Relaxed structures from a DFT study of these cases:
- Mo(CO)6 adsorbed on a full inhibitor layer of benzenethiol (bound by PhSH + OH* → C6H5S* + H2O; 2.7 per nm²) on amorphous Al2O3 with 7.2 OH per nm²
- the reaction [C6H5S]* + Mo(CO)6 → [C6H5S]Mo(CO)5* + CO at a full inhibitor layer of benzenethiol (bound by PhSH + OH* → C6H5S* + H2O; 2.7 per nm²) on amorphous Al2O3 with 7.2 OH per nm²
- the reaction Mo(CO)6 → Mo(CO)5* + CO at a full inhibitor layer of benzenethiol (bound by PhSH + OH* → C6H5S* + H2O; 2.7 per nm²) on amorphous Al2O3 with 7.2 OH per nm²
- Mo(CO)6 adsorbed on a full inhibitor layer of benzenethiol (bound by PhSH + OH* → C6H5S* + H2O; 2.7 per nm²), less one molecule per cell, on amorphous Al2O3 with 7.2 OH per nm²
- the reaction [C6H5S]* + Mo(CO)6 → [C6H5S]Mo(CO)5* + CO at a full inhibitor layer of benzenethiol (bound by PhSH + OH* → C6H5S* + H2O; 2.7 per nm²), less one molecule per cell, on amorphous Al2O3 with 7.2 OH per nm²
- the reaction Mo(CO)6 → Mo(CO)5* + CO at a full inhibitor layer of benzenethiol (bound by PhSH + OH* → C6H5S* + H2O; 2.7 per nm²), less one molecule per cell, on amorphous Al2O3 with 7.2 OH per nm²

They can include metastable forms and reference structures, such as a clean host or a free molecule. Learned potentials proposed many of the starting structures, and made any amorphous part.

A slab (Al36C18H22MoO65S2), relaxed in r2SCAN+rVV10 with the first 52 atoms held:
144
Lattice="10.3634 0 0 -0.0736 10.699 0 0 0 30" pbc="T T F"
H 0.559 4.656 6
H 9.607 0.713 6.199
H 5.632 10.403 6.731
O 0.467 5.129 6.829
O 9.748 10.666 6.761
H 9.216 6.821 7.071
O 5.081 10.394 7.52
H 5.85 3.325 7.611
H 1.074 0.032 7.696
O 8.667 6.339 7.703
O 9.895 2.857 7.856
O 7.309 9.059 7.923
O 7.394 1.112 8.008
O 5.21 2.731 8.013
O 2.407 3.369 8.13
Al 9.449 4.684 8.081
Al 1.776 5.05 8.104
O 2.843 6.349 8.106
Al 8.641 10.293 8.097
O 1.708 0.529 8.281
Al 1.059 2.227 8.485
Al 5.694 1.061 8.626
O 7.882 4.029 8.639
O 9.609 8.793 8.656
Al 8.473 2.212 8.85
Al 5.698 9.097 8.78
Al 8.071 7.672 8.858
O 3.776 9.044 9.201
Al 3.864 3.176 9.336
O 0.419 4.942 9.326
O 9.387 0.712 9.424
Al 3.141 7.388 9.432
O 4.031 1.361 9.509
O 6.329 7.542 9.528
Al 2.936 10.63 9.5
O 5.972 10.427 9.972
Al 6.879 4.149 10.114
O 0.801 2.328 10.245
O 5.134 4.168 10.174
Al 10.305 8.272 10.16
O 1.593 7.613 10.329
O 9.011 7.104 10.36
O 7.605 2.534 10.503
O 2.728 4.054 10.619
Al 0.226 0.58 10.739
O 4.096 6.629 10.674
Al 0.954 4.024 10.781
O 1.936 10.629 10.955
O 7.274 5.504 11.122
Al 5.875 6.843 11.183
O 9.971 9.604 11.252
Al 4.009 4.947 11.604
Al 5.896 10.109 11.633
Al 8.888 5.934 11.703
O 10.054 4.546 11.954
Al 8.012 1.818 12.09
Al 1.991 7.263 12.082
O 9.741 1.329 12.208
O 6.383 8.445 12.189
O 4.393 10.534 12.466
O 6.882 0.55 12.579
O 2.475 5.646 12.573
O 5.233 5.977 12.624
O 0.277 7.434 12.677
Al 2.562 10.399 12.696
O 4.508 3.575 12.773
Al 10.093 9.131 12.897
O 2.742 8.531 13.051
O 7.625 3.114 13.189
O 2.297 1.438 13.314
O 8.611 5.934 13.512
O 0.883 10.224 13.538
Al 0.395 1.204 13.706
Al 3.481 2.596 13.829
Al 6.005 3.335 13.789
Al 9.68 4.375 13.813
Al 7.067 8.502 13.875
Al 5.361 0.248 13.997
O 8.819 8.621 13.965
Al 2.263 5.363 14.325
Al 5.127 6.143 14.332
O 0.29 2.909 14.366
O 5.055 1.906 14.483
O 0.544 5.519 14.524
Al 9.968 7.05 14.471
H 1.242 3.256 14.683
O 2.607 3.739 14.802
O 6.488 7.146 14.808
O 3.801 10.021 14.835
O 6.591 9.981 14.779
O 9.383 0.908 14.906
O 6.045 4.717 14.914
O 3.488 6.588 14.868
Al 2.861 8.355 14.91
Al 7.634 5.638 15.099
O 1.023 8.04 15.212
O 8.655 4.15 15.342
H 3.731 10.39 15.737
Al 8.006 10.665 15.659
Al 9.128 2.507 15.814
O 8.852 6.753 15.943
H 0.905 8.231 16.155
O 7.556 1.6 16.279
H 8.567 7.596 16.353
O 8.459 9.441 16.802
H 6.876 1.795 16.936
H 2.328 0.534 17.177
S 3.108 8.429 17.29
O 1.06 5.837 17.531
H 9.066 9.695 17.501
C 3.34 0.493 17.569
S 0.063 2.358 17.635
H 3.5 2.62 17.716
H 8.993 4.899 17.844
C 3.884 9.946 17.762
C 3.996 1.674 17.904
O 5.052 5.081 18.109
C 5.159 9.917 18.343
C 5.253 1.632 18.5
C 1.584 5.618 18.521
H 5.651 8.962 18.487
C 5.858 0.395 18.727
C 8.741 4.295 18.708
H 5.752 2.546 18.81
C 9.302 3.019 18.844
C 4.238 5.124 18.912
H 6.836 0.356 19.194
H 7.471 5.784 19.574
C 7.892 4.792 19.69
C 9.005 2.265 19.984
H 9.454 1.285 20.1
Mo 2.673 5.271 20.228
C 2.273 3.25 20.272
O 2.042 2.143 20.424
C 3.051 7.276 20.476
O 3.267 8.371 20.714
C 7.595 4.037 20.819
C 8.158 2.773 20.961
C 0.99 5.52 21.386
H 6.946 4.433 21.59
H 7.941 2.179 21.841
C 3.874 4.945 21.855
O 0.048 5.677 22.009
O 4.557 4.76 22.753
